Relaxed structures from a DFT study of these cases:
- HfCl4 adsorbed on a full inhibitor layer of benzenethiol (bound by PhSH → C6H5S* + ½ H2; 5.4 per nm²) on bare Cu(111)
- the reaction [C6H5S]* + HfCl4 → Cl* + [C6H5S]HfCl3 at a full inhibitor layer of benzenethiol (bound by PhSH → C6H5S* + ½ H2; 5.4 per nm²) on bare Cu(111)
- HfCl4 adsorbed on a full inhibitor layer of benzenethiol (bound by PhSH → C6H5S* + ½ H2; 5.4 per nm²), less one molecule per cell, on bare Cu(111)
- the reaction [C6H5S]* + HfCl4 → Cl* + [C6H5S]HfCl3 at a full inhibitor layer of benzenethiol (bound by PhSH → C6H5S* + ½ H2; 5.4 per nm²), less one molecule per cell, on bare Cu(111)

They can include metastable forms and reference structures, such as a clean host or a free molecule. Learned potentials proposed many of the starting structures, and made any amorphous part.

A slab (C48Cl4Cu108H40HfS8), relaxed in r2SCAN+rVV10 with the first 54 atoms held:
209
Lattice="13.0813 0 0 -6.5407 11.3288 0 0 0 32.5" pbc="T T F"
Cu 2.907 0 6
Cu 7.267 0 6
Cu 11.628 0 6
Cu 0.727 1.259 6
Cu 5.087 1.259 6
Cu 9.448 1.259 6
Cu -1.454 2.518 6
Cu 2.907 2.518 6
Cu 7.267 2.518 6
Cu 0.727 3.776 6
Cu 5.087 3.776 6
Cu 9.448 3.776 6
Cu -1.454 5.035 6
Cu 2.907 5.035 6
Cu 7.267 5.035 6
Cu -3.634 6.294 6
Cu 0.727 6.294 6
Cu 5.087 6.294 6
Cu -1.454 7.553 6
Cu 2.907 7.553 6
Cu 7.267 7.553 6
Cu -3.634 8.811 6
Cu 0.727 8.811 6
Cu 5.087 8.811 6
Cu -5.814 10.07 6
Cu -1.453 10.07 6
Cu 2.907 10.07 6
Cu 1.454 0 8.056
Cu 5.814 0 8.056
Cu 10.174 0 8.056
Cu -0.727 1.259 8.056
Cu 3.634 1.259 8.056
Cu 7.994 1.259 8.056
Cu 1.454 2.518 8.056
Cu 5.814 2.518 8.056
Cu 10.174 2.518 8.056
Cu -0.727 3.776 8.056
Cu 3.634 3.776 8.056
Cu 7.994 3.776 8.056
Cu -2.907 5.035 8.056
Cu 1.454 5.035 8.056
Cu 5.814 5.035 8.056
Cu -0.727 6.294 8.056
Cu 3.634 6.294 8.056
Cu 7.994 6.294 8.056
Cu -2.907 7.553 8.056
Cu 1.454 7.553 8.056
Cu 5.814 7.553 8.056
Cu -5.087 8.811 8.056
Cu -0.727 8.811 8.056
Cu 3.634 8.811 8.056
Cu -2.907 10.07 8.056
Cu 1.454 10.07 8.056
Cu 5.814 10.07 8.056
Cu 2.173 1.237 10.123
Cu 10.888 1.243 10.097
Cu 6.522 1.26 10.137
Cu 0.001 2.509 10.123
Cu 4.344 2.512 10.094
Cu 8.709 2.503 10.111
Cu 2.182 3.756 10.118
Cu 6.539 3.762 10.097
Cu 10.891 3.753 10.109
Cu 0.004 5.018 10.081
Cu 4.351 5.023 10.135
Cu 8.715 5.027 10.129
Cu -2.193 6.279 10.089
Cu 2.166 6.267 10.11
Cu 6.515 6.273 10.101
Cu -0.016 7.541 10.143
Cu 4.339 7.542 10.084
Cu 8.726 7.534 10.102
Cu -2.195 8.786 10.094
Cu 2.174 8.794 10.104
Cu 6.535 8.811 10.088
Cu -4.365 10.065 10.096
Cu -0.001 10.054 10.075
Cu 4.352 10.054 10.123
Cu -2.196 11.323 10.113
Cu 2.162 11.31 10.106
Cu 6.524 11.314 10.096
Cu 7.184 0.023 12.132
Cu 0.712 1.242 12.128
Cu 9.379 1.223 12.123
Cu 5.102 3.773 12.123
Cu -1.446 5.028 12.079
Cu 7.203 5.105 12.142
Cu 0.68 6.291 12.147
Cu 2.839 7.505 12.122
Cu 7.273 7.542 12.067
Cu -3.663 8.829 12.131
Cu 5.138 8.807 12.125
Cu -1.463 10.041 12.067
Cu 2.958 10.024 12.146
Cu 7.25 10.019 12.135
Cu 5.065 1.227 12.169
Cu 2.858 2.466 12.177
Cu 7.243 2.489 12.179
Cu -1.402 2.553 12.154
Cu 0.717 3.748 12.168
Cu 9.532 3.759 12.151
Cu 2.952 4.985 12.179
Cu 5.079 6.289 12.178
Cu 9.439 6.257 12.202
Cu -1.433 7.529 12.17
Cu 0.691 8.77 12.161
Cu -3.6 11.28 12.208
Cu 5.106 11.282 12.154
S 10.896 1.245 13.82
S 7.992 3.855 13.819
S 1.415 10.068 13.838
S 1.454 4.94 13.926
S -2.796 7.478 13.941
S 4.276 7.556 13.877
S 4.296 2.311 13.974
S -5.047 10.918 14.002
H 7.084 8.14 14.549
H -1.379 10.877 14.583
H 0.482 2.291 14.735
H -1.526 4.926 14.768
H 5.204 4.949 14.832
H 0.457 7.577 14.984
H 5.132 10.198 15.278
H 7.129 1.579 15.354
C 4.853 0.038 15.502
C 4.344 1.335 15.464
C 1.344 4.109 15.498
C -2.371 6.767 15.515
C 4.384 6.828 15.49
C 7.387 8.615 15.478
C 1.271 9.499 15.511
C -5.153 9.9 15.464
C 10.969 0.882 15.551
C 0.805 2.83 15.618
C 7.826 3.6 15.565
C -1.78 5.512 15.648
C 4.904 5.55 15.683
C 0.756 8.236 15.792
C 7.385 2.37 16.049
C 4.86 10.964 15.995
H 10.256 2.831 16.098
H 8.513 5.576 16.052
H 2.08 11.322 16.315
C 8.176 4.626 16.441
H 3.566 8.583 16.418
C 10.592 1.869 16.459
H 2.192 5.787 16.533
H -3.149 8.485 16.531
C 1.67 10.348 16.543
H 2.207 0.154 16.644
C 3.938 1.955 16.645
H 3.523 2.951 16.608
C 1.764 4.801 16.634
C -2.704 7.509 16.648
C 3.984 7.6 16.58
H 6.787 6.964 16.697
C 7.214 7.957 16.689
H -1.158 9.712 16.746
C -4.763 10.493 16.662
C -1.559 10.716 16.721
C 0.674 2.26 16.877
C -1.539 5.01 16.92
H 0.247 1.271 16.966
H -1.074 4.041 17.026
C 5.045 5.066 16.976
H 5.457 4.078 17.127
C 0.627 7.84 17.116
H 0.219 6.863 17.333
C 7.298 2.174 17.421
C 4.926 10.72 17.361
H 5.268 9.754 17.705
H 6.956 1.218 17.795
C 10.663 1.612 17.82
C 8.084 4.416 17.809
C 4.599 0.01 17.903
C 4.068 1.293 17.859
C 1.62 4.223 17.889
C -2.471 6.988 17.913
C 4.141 7.107 17.867
C 7.576 8.561 17.888
C -4.942 9.83 17.869
C 1.538 9.935 17.861
C 1.07 2.953 18.017
C -1.891 5.734 18.053
C 4.683 5.844 18.07
C 1.008 8.684 18.153
C 11.106 0.375 18.275
C 7.645 3.192 18.303
H 10.378 2.391 18.518
H 8.351 5.221 18.484
H 3.839 7.722 18.708
H 1.855 10.602 18.655
H 3.726 1.793 18.76
H 1.944 4.777 18.764
H -2.746 7.575 18.783
H 7.419 8.036 18.824
H -4.641 10.319 18.789
H -1.84 10.806 18.842
H 0.95 2.498 18.994
H -1.699 5.32 19.038
H 4.82 5.46 19.073
H 0.895 8.362 19.183
H 11.168 0.175 19.339
H 7.577 3.028 19.372
Cl 6.807 0.45 20.95
Cl 4.646 3.541 21.158
Cl 3.052 0.126 21.341
Hf 4.913 1.372 21.877
Cl 5.146 1.382 24.164

A slab (C48Cl4Cu108H40HfS8), relaxed in r2SCAN+rVV10 with the first 54 atoms held:
209
Lattice="13.0813 0 0 -6.5407 11.3288 0 0 0 32.5" pbc="T T F"
Cu 2.907 0 6
Cu 7.267 0 6
Cu 11.628 0 6
Cu 0.727 1.259 6
Cu 5.087 1.259 6
Cu 9.448 1.259 6
Cu -1.454 2.518 6
Cu 2.907 2.518 6
Cu 7.267 2.518 6
Cu 0.727 3.776 6
Cu 5.087 3.776 6
Cu 9.448 3.776 6
Cu -1.454 5.035 6
Cu 2.907 5.035 6
Cu 7.267 5.035 6
Cu -3.634 6.294 6
Cu 0.727 6.294 6
Cu 5.087 6.294 6
Cu -1.454 7.553 6
Cu 2.907 7.553 6
Cu 7.267 7.553 6
Cu -3.634 8.811 6
Cu 0.727 8.811 6
Cu 5.087 8.811 6
Cu -5.814 10.07 6
Cu -1.453 10.07 6
Cu 2.907 10.07 6
Cu 1.454 0 8.056
Cu 5.814 0 8.056
Cu 10.174 0 8.056
Cu -0.727 1.259 8.056
Cu 3.634 1.259 8.056
Cu 7.994 1.259 8.056
Cu 1.454 2.518 8.056
Cu 5.814 2.518 8.056
Cu 10.174 2.518 8.056
Cu -0.727 3.776 8.056
Cu 3.634 3.776 8.056
Cu 7.994 3.776 8.056
Cu -2.907 5.035 8.056
Cu 1.454 5.035 8.056
Cu 5.814 5.035 8.056
Cu -0.727 6.294 8.056
Cu 3.634 6.294 8.056
Cu 7.994 6.294 8.056
Cu -2.907 7.553 8.056
Cu 1.454 7.553 8.056
Cu 5.814 7.553 8.056
Cu -5.087 8.811 8.056
Cu -0.727 8.811 8.056
Cu 3.634 8.811 8.056
Cu -2.907 10.07 8.056
Cu 1.454 10.07 8.056
Cu 5.814 10.07 8.056
Cu 2.174 1.231 10.12
Cu 10.887 1.239 10.095
Cu 6.52 1.256 10.133
Cu 0.001 2.505 10.116
Cu 4.343 2.506 10.093
Cu 8.708 2.497 10.107
Cu 2.182 3.75 10.115
Cu 10.89 3.748 10.105
Cu 6.537 3.757 10.094
Cu 0.003 5.012 10.078
Cu 4.35 5.019 10.131
Cu 8.713 5.021 10.127
Cu -2.195 6.274 10.087
Cu 2.166 6.261 10.107
Cu 6.513 6.27 10.097
Cu -0.016 7.536 10.138
Cu 4.337 7.539 10.082
Cu 8.724 7.529 10.101
Cu -2.197 8.781 10.092
Cu 2.173 8.789 10.102
Cu 6.534 8.806 10.086
Cu -0.003 10.048 10.072
Cu -4.367 10.061 10.096
Cu 4.351 10.051 10.121
Cu -2.197 11.316 10.11
Cu 2.16 11.305 10.102
Cu 6.522 11.308 10.095
Cu 7.182 0.016 12.126
Cu 0.713 1.237 12.115
Cu 9.377 1.213 12.119
Cu -1.398 2.545 12.148
Cu 9.534 3.747 12.143
Cu 5.098 3.765 12.118
Cu -1.446 5.021 12.074
Cu 7.195 5.1 12.135
Cu 0.681 6.283 12.143
Cu 2.837 7.497 12.119
Cu 7.27 7.537 12.066
Cu -3.666 8.822 12.13
Cu 5.135 8.802 12.123
Cu -1.465 10.034 12.063
Cu 2.959 10.016 12.141
Cu 7.245 10.015 12.136
Cu 5.065 1.219 12.165
Cu 2.86 2.459 12.178
Cu 7.242 2.486 12.175
Cu 0.718 3.742 12.163
Cu 2.952 4.977 12.174
Cu 9.437 6.249 12.2
Cu 5.074 6.287 12.173
Cu -1.432 7.523 12.165
Cu 0.692 8.767 12.157
Cu -3.604 11.274 12.206
Cu 5.102 11.284 12.157
S 10.885 1.25 13.825
S 8 3.855 13.809
S 1.425 10.065 13.835
S 1.465 4.921 13.928
S -2.786 7.455 13.94
S 4.271 7.549 13.879
S 4.296 2.275 13.982
S -5.037 10.874 14.014
H 7.092 8.092 14.549
H -1.37 10.837 14.574
H 0.504 2.255 14.701
H -1.524 4.883 14.73
H 5.224 4.93 14.779
H 0.455 7.558 14.933
H 5.157 10.17 15.208
H 7.149 1.544 15.305
C 10.975 0.838 15.544
C 4.352 1.29 15.466
C 7.845 3.562 15.549
C 1.36 4.066 15.487
C -2.356 6.72 15.502
C 4.392 6.788 15.477
C 7.402 8.561 15.479
C 1.288 9.461 15.495
C -5.134 9.845 15.468
C -1.675 11.322 15.497
C 0.823 2.785 15.591
C -1.772 5.46 15.618
C 4.921 5.511 15.643
C 0.763 8.198 15.753
C 4.885 10.913 15.949
C 7.405 2.324 16.013
H 8.539 5.528 16.069
H 10.238 2.759 16.156
H 2.114 11.261 16.333
C 8.198 4.572 16.442
H 3.564 8.517 16.444
C 10.594 1.793 16.485
H 2.208 5.73 16.543
H -3.122 8.43 16.541
C 1.697 10.286 16.543
H 3.529 2.896 16.622
C 1.778 4.743 16.632
C -2.681 7.45 16.645
C 3.991 7.535 16.584
H 2.233 0.091 16.654
C 3.948 1.901 16.652
H 6.805 6.905 16.691
C 7.235 7.895 16.686
H -1.133 9.665 16.731
C -4.737 10.43 16.669
C -1.537 10.667 16.712
C 0.686 2.201 16.843
H 0.261 1.21 16.919
C -1.527 4.943 16.883
C 5.071 5 16.924
H -1.065 3.971 16.975
H 5.489 4.012 17.053
C 0.632 7.776 17.069
H 0.216 6.8 17.267
C 4.974 10.633 17.306
C 7.314 2.107 17.381
H 5.335 9.663 17.619
H 6.972 1.145 17.74
C 10.687 1.499 17.838
C 8.104 4.34 17.807
C 4.087 1.234 17.863
C 1.626 4.153 17.881
C -2.445 6.914 17.903
C 4.159 7.017 17.861
C 7.608 8.491 17.887
C -4.909 9.759 17.873
C 1.564 9.848 17.853
C -1.916 11.283 17.899
C 1.075 2.882 17.992
C -1.87 5.655 18.026
C 4.708 5.753 18.036
C 1.023 8.596 18.121
C 11.153 0.258 18.252
C 7.661 3.11 18.28
H 8.372 5.133 18.495
H 10.398 2.254 18.561
H 3.857 7.613 18.716
H 1.889 10.496 18.658
H 3.746 1.728 18.768
H 1.949 4.697 18.762
H -2.713 7.492 18.781
H 7.457 7.96 18.821
H -4.599 10.241 18.793
H -1.808 10.746 18.835
H 0.949 2.417 18.964
H -1.676 5.229 19.004
H 4.852 5.347 19.03
H 0.909 8.255 19.144
H 11.235 0.029 19.309
H 7.588 2.93 19.346
Cl 6.936 0.388 20.91
Cl 4.736 3.45 21.147
Cl 3.191 0.014 21.372
Hf 5.047 1.287 21.868
Cl 5.329 1.312 24.149

A slab (C48Cu108H40S8), relaxed in r2SCAN+rVV10 with the first 54 atoms held:
204
Lattice="13.0813 0 0 -6.5407 11.3288 0 0 0 27.5" pbc="T T F"
Cu 2.907 0 6
Cu 7.267 0 6
Cu 11.628 0 6
Cu 0.727 1.259 6
Cu 5.087 1.259 6
Cu 9.448 1.259 6
Cu -1.454 2.518 6
Cu 2.907 2.518 6
Cu 7.267 2.518 6
Cu 0.727 3.776 6
Cu 5.087 3.776 6
Cu 9.448 3.776 6
Cu -1.454 5.035 6
Cu 2.907 5.035 6
Cu 7.267 5.035 6
Cu -3.634 6.294 6
Cu 0.727 6.294 6
Cu 5.087 6.294 6
Cu -1.454 7.553 6
Cu 2.907 7.553 6
Cu 7.267 7.553 6
Cu -3.634 8.811 6
Cu 0.727 8.811 6
Cu 5.087 8.811 6
Cu -5.814 10.07 6
Cu -1.453 10.07 6
Cu 2.907 10.07 6
Cu 1.454 0 8.055
Cu 5.814 0 8.055
Cu 10.174 0 8.055
Cu -0.727 1.259 8.055
Cu 3.634 1.259 8.055
Cu 7.994 1.259 8.055
Cu 1.454 2.518 8.055
Cu 5.814 2.518 8.055
Cu 10.174 2.518 8.055
Cu -0.727 3.776 8.055
Cu 3.634 3.776 8.055
Cu 7.994 3.776 8.055
Cu -2.907 5.035 8.055
Cu 1.454 5.035 8.055
Cu 5.814 5.035 8.055
Cu -0.727 6.294 8.055
Cu 3.634 6.294 8.055
Cu 7.994 6.294 8.055
Cu -2.907 7.553 8.055
Cu 1.454 7.553 8.055
Cu 5.814 7.553 8.055
Cu -5.087 8.811 8.055
Cu -0.727 8.811 8.055
Cu 3.634 8.811 8.055
Cu -2.907 10.07 8.055
Cu 1.454 10.07 8.055
Cu 5.814 10.07 8.055
Cu 2.176 1.233 10.12
Cu 10.889 1.241 10.094
Cu 6.522 1.258 10.132
Cu 0.003 2.507 10.115
Cu 4.345 2.509 10.093
Cu 8.709 2.499 10.106
Cu 2.184 3.752 10.114
Cu 6.538 3.759 10.092
Cu 10.892 3.75 10.103
Cu 0.004 5.016 10.076
Cu 4.352 5.022 10.133
Cu 8.714 5.024 10.125
Cu -2.194 6.277 10.085
Cu 2.167 6.264 10.106
Cu 6.513 6.274 10.096
Cu -0.015 7.54 10.139
Cu 4.338 7.541 10.082
Cu 8.726 7.532 10.101
Cu -2.196 8.784 10.091
Cu 2.174 8.791 10.103
Cu 6.535 8.809 10.086
Cu -4.366 10.063 10.097
Cu -0.002 10.051 10.072
Cu 4.352 10.053 10.122
Cu -2.196 11.318 10.11
Cu 2.161 11.306 10.102
Cu 6.523 11.31 10.095
Cu 7.184 0.018 12.123
Cu 0.714 1.239 12.114
Cu 9.378 1.214 12.116
Cu -1.395 2.548 12.145
Cu 9.537 3.747 12.138
Cu 5.099 3.767 12.119
Cu -1.444 5.024 12.071
Cu 7.192 5.105 12.129
Cu 0.681 6.288 12.14
Cu 2.84 7.497 12.119
Cu 7.272 7.541 12.064
Cu -3.664 8.825 12.129
Cu 5.139 8.804 12.123
Cu -1.464 10.036 12.063
Cu 2.96 10.017 12.143
Cu 7.249 10.018 12.138
Cu 5.068 1.219 12.164
Cu 2.86 2.461 12.176
Cu 7.244 2.489 12.173
Cu 0.72 3.747 12.159
Cu 2.954 4.978 12.171
Cu 9.437 6.249 12.197
Cu 5.073 6.294 12.177
Cu -1.431 7.526 12.162
Cu 0.695 8.772 12.16
Cu -3.601 11.277 12.211
Cu 5.104 11.285 12.154
S 10.887 1.25 13.818
S 8.006 3.865 13.8
S 1.427 10.075 13.839
S 1.468 4.933 13.919
S -2.789 7.459 13.934
S 4.267 7.563 13.886
S 4.293 2.268 13.979
S -5.036 10.883 14.017
H 7.089 8.107 14.559
H -1.384 10.829 14.613
H 0.505 2.265 14.684
H -1.53 4.888 14.729
H 5.237 4.944 14.767
H 0.454 7.569 14.934
H 5.15 10.169 15.207
H 7.16 1.551 15.289
C 4.859 0.004 15.527
C 10.975 0.84 15.538
C 4.346 1.3 15.476
C 7.853 3.569 15.54
C 1.356 4.076 15.477
C -2.356 6.729 15.497
C 4.396 6.792 15.48
C 7.404 8.576 15.488
C 1.287 9.471 15.501
C -5.129 9.859 15.475
C 0.82 2.795 15.576
C -1.774 5.469 15.615
C 4.931 5.516 15.636
C 0.762 8.207 15.755
C 4.882 10.915 15.946
C 7.414 2.33 15.998
H 10.247 2.767 16.145
H 8.541 5.536 16.065
H 2.11 11.269 16.343
C 8.203 4.578 16.435
C 10.599 1.8 16.476
H 2.2 5.739 16.537
H -3.113 8.446 16.531
H 3.561 8.509 16.463
H 3.527 2.926 16.603
C 1.768 4.753 16.624
C -2.676 7.464 16.638
C 3.992 7.527 16.594
C 1.694 10.294 16.55
H 2.247 0.103 16.659
C 3.948 1.933 16.652
H 6.807 6.92 16.702
C 7.239 7.911 16.696
C -4.726 10.444 16.674
C 0.68 2.208 16.826
H -1.13 9.7 16.791
C -1.535 10.702 16.756
H 0.258 1.216 16.9
C -1.529 4.953 16.881
C 5.082 4.994 16.912
H -1.07 3.981 16.976
H 5.503 4.007 17.031
C 0.633 7.781 17.069
H 0.218 6.804 17.265
C 4.972 10.64 17.304
C 7.324 2.108 17.366
H 5.331 9.67 17.62
H 6.979 1.147 17.72
C 10.694 1.511 17.829
C 8.11 4.341 17.8
C 4.648 0.02 17.934
C 4.106 1.297 17.877
C 1.61 4.162 17.871
C -2.441 6.93 17.897
C 4.158 6.997 17.867
C 7.616 8.506 17.895
C -4.898 9.773 17.878
C 1.558 9.854 17.86
C 1.06 2.89 17.977
C -1.869 5.671 18.023
C 4.711 5.733 18.031
C 1.022 8.599 18.124
C 11.157 0.269 18.247
C 7.667 3.109 18.268
H 10.411 2.27 18.55
H 8.377 5.133 18.489
H 3.85 7.584 18.726
H 1.876 10.503 18.669
H 3.802 1.813 18.781
H 1.925 4.707 18.754
H -2.705 7.512 18.773
H 7.467 7.976 18.829
H -4.584 10.255 18.798
H 0.929 2.424 18.948
H -1.756 10.846 18.886
H -1.674 5.247 19.002
H 4.85 5.316 19.022
H 0.907 8.255 19.146
H 11.24 0.044 19.305
H 7.591 2.925 19.334

A slab (C48Cl4Cu108H40HfS8), relaxed in r2SCAN+rVV10 with the first 54 atoms held:
209
Lattice="13.0813 0 0 -6.5407 11.3288 0 0 0 32.5" pbc="T T F"
Cu 2.907 0 6
Cu 7.267 0 6
Cu 11.628 0 6
Cu 0.727 1.259 6
Cu 5.087 1.259 6
Cu 9.448 1.259 6
Cu -1.454 2.518 6
Cu 2.907 2.518 6
Cu 7.267 2.518 6
Cu 0.727 3.776 6
Cu 5.087 3.776 6
Cu 9.448 3.776 6
Cu -1.454 5.035 6
Cu 2.907 5.035 6
Cu 7.267 5.035 6
Cu -3.634 6.294 6
Cu 0.727 6.294 6
Cu 5.087 6.294 6
Cu -1.454 7.553 6
Cu 2.907 7.553 6
Cu 7.267 7.553 6
Cu -3.634 8.811 6
Cu 0.727 8.811 6
Cu 5.087 8.811 6
Cu -5.814 10.07 6
Cu -1.453 10.07 6
Cu 2.907 10.07 6
Cu 1.454 0 8.056
Cu 5.814 0 8.056
Cu 10.174 0 8.056
Cu -0.727 1.259 8.056
Cu 3.634 1.259 8.056
Cu 7.994 1.259 8.056
Cu 1.454 2.518 8.056
Cu 5.814 2.518 8.056
Cu 10.174 2.518 8.056
Cu -0.727 3.776 8.056
Cu 3.634 3.776 8.056
Cu 7.994 3.776 8.056
Cu -2.907 5.035 8.056
Cu 1.454 5.035 8.056
Cu 5.814 5.035 8.056
Cu -0.727 6.294 8.056
Cu 3.634 6.294 8.056
Cu 7.994 6.294 8.056
Cu -2.907 7.553 8.056
Cu 1.454 7.553 8.056
Cu 5.814 7.553 8.056
Cu -5.087 8.811 8.056
Cu -0.727 8.811 8.056
Cu 3.634 8.811 8.056
Cu -2.907 10.07 8.056
Cu 1.454 10.07 8.056
Cu 5.814 10.07 8.056
Cu 2.183 1.246 10.128
Cu 6.54 1.246 10.129
Cu 10.888 1.244 10.126
Cu -0.003 2.492 10.104
Cu 4.361 2.51 10.083
Cu 8.711 2.514 10.133
Cu 2.182 3.769 10.143
Cu 6.546 3.763 10.092
Cu 10.905 3.758 10.124
Cu -0.004 5.003 10.08
Cu 4.357 5.024 10.104
Cu 8.722 5.017 10.094
Cu -2.187 6.274 10.103
Cu 2.18 6.267 10.082
Cu 6.543 6.281 10.116
Cu -0.021 7.537 10.091
Cu 4.336 7.533 10.08
Cu 8.711 7.535 10.078
Cu -2.206 8.803 10.101
Cu 2.162 8.781 10.116
Cu 6.539 8.818 10.099
Cu -4.398 10.076 10.143
Cu -0.013 10.067 10.1
Cu 4.326 10.058 10.085
Cu -2.195 11.316 10.135
Cu 2.168 11.317 10.093
Cu 6.518 11.32 10.118
Cu 5.089 1.198 12.145
Cu 0.776 1.258 12.141
Cu 5.128 3.857 12.102
Cu -1.452 5.112 12.129
Cu -3.629 6.303 12.116
Cu 0.711 6.285 12.07
Cu 5.127 6.319 12.116
Cu -1.492 7.546 12.136
Cu 7.249 7.551 12.106
Cu -3.669 8.798 12.107
Cu 0.682 8.751 12.117
Cu 5.052 8.772 12.066
Cu -1.488 10.03 12.139
Cu 2.87 9.954 12.137
Cu 9.429 1.305 12.151
Cu 11.616 2.426 12.161
Cu 2.878 2.496 12.152
Cu 7.214 2.481 12.186
Cu 0.779 3.764 12.15
Cu 9.522 3.808 12.164
Cu 2.888 5.024 12.191
Cu 7.28 5.08 12.155
Cu 2.861 7.535 12.172
Cu 7.195 10.071 12.249
Cu 4.963 11.244 12.156
Cu -3.639 11.285 12.232
Cu 0.682 11.296 12.15
S 4.468 2.564 13.781
S -0.699 3.791 13.805
S 2.295 11.268 13.831
S 12.836 0.147 13.901
S 8.018 3.868 13.885
S 3.495 6.346 13.961
Cl 7.99 8.393 14.182
Cl -0.646 9.382 14.258
H 0.597 6.668 14.547
Cl -2.413 6.66 14.779
Cl -3.498 11.158 14.782
H 6.432 6.136 14.882
H 4.82 9.165 14.96
H 6.293 0.761 15.163
H 1.739 3.215 15.275
C 4.978 2.438 15.47
C -0.35 3.658 15.535
C 7.704 4.521 15.517
C 2.541 6.476 15.463
C 1.16 6.626 15.477
Hf -2.878 8.944 15.525
C 6.132 10.781 15.53
H 10.316 1.603 15.622
C 2.523 11.185 15.592
C 6.903 5.638 15.721
H 1.397 9.366 15.842
C 5.318 9.679 15.779
C 5.881 1.464 15.879
C 0.938 3.378 15.989
H 3.737 4.092 16.032
H -2.379 4.122 16.066
C 9.814 0.849 16.221
C 1.944 10.158 16.332
H 0.844 0.973 16.367
H 8.846 2.957 16.433
C 4.428 3.336 16.378
C -1.394 3.868 16.434
C 0.213 0.124 16.579
C 8.283 3.862 16.599
H 4.316 6.25 16.643
C 3.246 6.401 16.665
C 0.498 6.718 16.693
H -0.575 6.826 16.699
C 6.728 6.109 17.016
C 5.111 9.283 17.091
C 6.228 1.401 17.22
H 6.154 7.011 17.175
S -4.424 8.475 17.322
H 4.434 8.465 17.291
S -1.284 9.572 17.284
C 1.166 3.291 17.357
H 6.927 0.646 17.548
C 9.922 0.846 17.603
H 3.06 0.134 17.725
H 2.164 3.061 17.711
C 4.779 3.252 17.717
C 2.065 10.168 17.716
C -1.15 3.778 17.797
C 8.093 4.341 17.886
C 2.574 6.5 17.875
C 1.196 6.667 17.892
C 6.542 11.04 17.885
H -2.352 6.517 17.957
H 10.514 1.613 18.087
C 5.674 2.28 18.14
C 7.315 5.468 18.1
C 5.716 9.957 18.144
C 0.127 3.484 18.261
H 1.593 9.375 18.282
H 4.355 3.959 18.423
C 2.761 11.183 18.356
H -1.965 3.953 18.49
H 0.486 0.242 18.695
H 8.536 3.81 18.722
C -1.94 10.342 18.722
C -2.999 11.252 18.672
H 3.137 6.448 18.802
H 0.656 6.75 18.829
C -3.753 7.888 18.837
C -2.751 6.916 18.882
H 7.181 5.858 19.102
H 5.945 2.204 19.187
H 5.529 9.641 19.164
H 0.317 3.418 19.326
H 2.847 11.189 19.436
C 3.127 0.568 19.83
H 2.312 1.282 19.777
C -1.294 10.112 19.94
C -4.307 8.356 20.031
H -5.081 9.113 19.992
H -0.474 9.404 19.978
H -1.505 5.702 20.129
C -2.291 6.45 20.106
C 3.761 0.325 21.044
C -1.714 10.761 21.092
C -2.832 6.929 21.295
C -3.846 7.879 21.25
H 3.434 0.833 21.944
H -1.214 10.56 22.032
H -2.468 6.563 22.247
H -4.274 8.264 22.169
